Relaxed structures: Im-3m Na(110) on I-4 Ti3Ge(110)

9 cells of Na(110) on 3 of Ti3Ge(110), with [1-1-1] along [1-13]; the film is strained by +4.3% and −4.6% in the plane and +0.8% along its normal. The learned potential PET-MAD placed the film on the substrate, for up to three pairs of terminations. DFT then relaxed up to 6 Å on each side of the interface, with the rest of the substrate held and the rest of the film rigid, and the same atoms of each slab alone.

The interface (Ge24Na36Ti72), relaxed in r2SCAN+rVV10:
132
Lattice="7.6936 7.2015 0 -7.6936 7.2015 0 0 0 38.4" pbc="T T F"
Ti 0.069 3.872 7.296
Ti -2.496 11.074 7.296
Ti 2.634 11.074 7.296
Ti -1.23 1.282 7.355
Ge 1.364 1.716 7.422
Ti -3.795 8.483 7.355
Ti 1.334 8.483 7.355
Ge -1.201 8.918 7.422
Ge 3.928 8.918 7.422
Ti -6.43 6.363 7.795
Ti -1.301 6.363 7.795
Ti 3.828 6.363 7.795
Ge -3.882 5.995 8.038
Ge 1.248 5.995 8.038
Ge 6.377 5.995 8.038
Ti -2.323 3.744 8.612
Ti 2.806 3.743 8.612
Ti 0.241 10.945 8.612
Ti -5.103 7.939 9.704
Ti 0.026 7.939 9.704
Ti 5.155 7.939 9.704
Ti -0.198 2.244 9.76
Ti -2.763 9.445 9.76
Ti 2.366 9.445 9.76
Ti -5.31 4.976 10.112
Ti -0.181 4.976 10.112
Ti 4.948 4.976 10.112
Ti -2.523 6.478 10.216
Ti 2.606 6.478 10.216
Ti 0.042 13.679 10.216
Ti -2.372 3.429 11.347
Ti 2.757 3.429 11.347
Ti 0.192 10.631 11.347
Ge 1.157 1.248 11.788
Ge -1.407 8.45 11.788
Ge 3.722 8.45 11.788
Ge -3.725 5.435 12.322
Ge 1.405 5.435 12.322
Ti -3.942 8.037 12.32
Ti 1.187 8.037 12.32
Ti 6.317 8.037 12.32
Ge -1.16 12.637 12.322
Ti -6.317 5.962 12.724
Ti -1.188 5.962 12.724
Ti 3.942 5.962 12.724
Ti -0.038 3.366 12.845
Ti -2.602 10.568 12.845
Ti 2.527 10.568 12.845
Ti -2.602 3.835 14.274
Ti 2.527 3.835 14.274
Ti -0.038 11.037 14.274
Ti -6.317 8.441 14.396
Ti -1.188 8.441 14.396
Ti 3.942 8.441 14.396
Ge -1.16 1.766 14.797
Ti -3.942 6.366 14.799
Ti 1.188 6.366 14.799
Ti 6.317 6.366 14.799
Ge -3.725 8.968 14.797
Ge 1.405 8.968 14.797
Ge -1.403 5.967 15.327
Ge 3.726 5.963 15.331
Ge 1.159 13.169 15.329
Ti 0.188 3.764 15.77
Ti -2.379 10.962 15.779
Ti 2.747 10.965 15.769
Ti 0.044 0.725 16.93
Ti -2.511 7.924 16.935
Ti 2.618 7.922 16.916
Ti -5.282 9.433 17.024
Ti -0.158 9.436 17.017
Ti 4.972 9.429 17.026
Ti -2.775 4.948 17.296
Ti 2.373 4.955 17.329
Ti -0.199 12.154 17.317
Ti -5.087 6.509 17.399
Ti 0.051 6.519 17.392
Ti 5.159 6.485 17.417
Ti 0.24 3.422 18.484
Ti -2.317 10.644 18.519
Ti 2.809 10.638 18.5
Ge -3.847 8.426 19.146
Ge 1.27 8.405 19.104
Ge 6.401 8.408 19.158
Ti -6.412 8.056 19.374
Ti -1.278 8.064 19.41
Ti 3.834 8.057 19.373
Ge -1.174 5.468 19.573
Ti 2.584 3.347 19.741
Ti -2.533 3.356 19.713
Ge 3.958 5.476 19.725
Ti -3.738 5.909 19.692
Ti 1.368 5.894 19.706
Ti 0.064 10.558 19.727
Ge 1.409 12.684 19.65
Ti -1.175 13.089 19.7
Na 0.062 2.962 21.844
Na -2.25 10.519 21.93
Na 3.037 10.881 22.04
Na -4.616 8.068 22.226
Na 0.924 8.346 22.19
Na 5.206 7.763 22.257
Na -1.64 6.006 22.43
Na 0.477 12.957 22.516
Na 2.729 5.274 22.613
Na -2.033 8.386 25.124
Na 2.399 2.827 25.158
Na -1.185 4.121 25.245
Na 5.077 5.225 25.231
Na -4.495 5.863 25.173
Na 3.844 9.044 25.173
Na 0.57 10.651 25.165
Na -0.171 0.51 25.251
Na 1.245 6.674 25.349
Na -0.808 2.289 28.175
Na 1.757 4.69 28.175
Na -1.662 6.29 28.175
Na 4.322 7.09 28.175
Na -5.082 7.89 28.175
Na 0.902 8.69 28.175
Na -2.517 10.291 28.175
Na 3.467 11.091 28.175
Na 0.047 12.691 28.175
Na 2.185 2.693 31.155
Na -1.235 4.294 31.155
Na 4.749 5.094 31.155
Na -4.654 5.894 31.155
Na 1.33 6.694 31.155
Na 7.314 7.494 31.155
Na -2.09 8.294 31.155
Na 3.894 9.095 31.155
Na 0.475 10.695 31.155

The strained slab of Im-3m Na(110) alone (Na36), relaxed in r2SCAN+rVV10:
36
Lattice="7.6936 7.2015 0 -7.6936 7.2015 0 0 0 22.4" pbc="T T F"
Na -0.762 2.287 6.777
Na -4.168 3.915 6.773
Na 1.792 4.695 6.785
Na -1.599 6.311 6.775
Na 4.351 7.105 6.771
Na -5.013 7.895 6.764
Na 0.947 8.73 6.779
Na -2.477 10.313 6.77
Na 0.092 12.711 6.778
Na 2.209 2.68 9.698
Na -1.206 4.292 9.696
Na 4.752 5.103 9.704
Na -4.624 5.896 9.7
Na 1.349 6.705 9.702
Na 7.327 7.492 9.706
Na -2.066 8.299 9.695
Na 3.915 9.107 9.7
Na 0.49 10.712 9.709
Na -0.812 2.288 12.656
Na 1.752 4.688 12.656
Na -1.667 6.288 12.656
Na 4.317 7.089 12.656
Na -5.086 7.889 12.656
Na 0.898 8.689 12.656
Na -2.522 10.289 12.656
Na 3.462 11.089 12.656
Na 0.043 12.69 12.656
Na 2.18 2.692 15.636
Na -1.239 4.292 15.636
Na 4.745 5.092 15.636
Na -4.659 5.892 15.636
Na 1.325 6.693 15.636
Na 7.309 7.493 15.636
Na -2.094 8.293 15.636
Na 3.89 9.093 15.636
Na 0.47 10.693 15.636
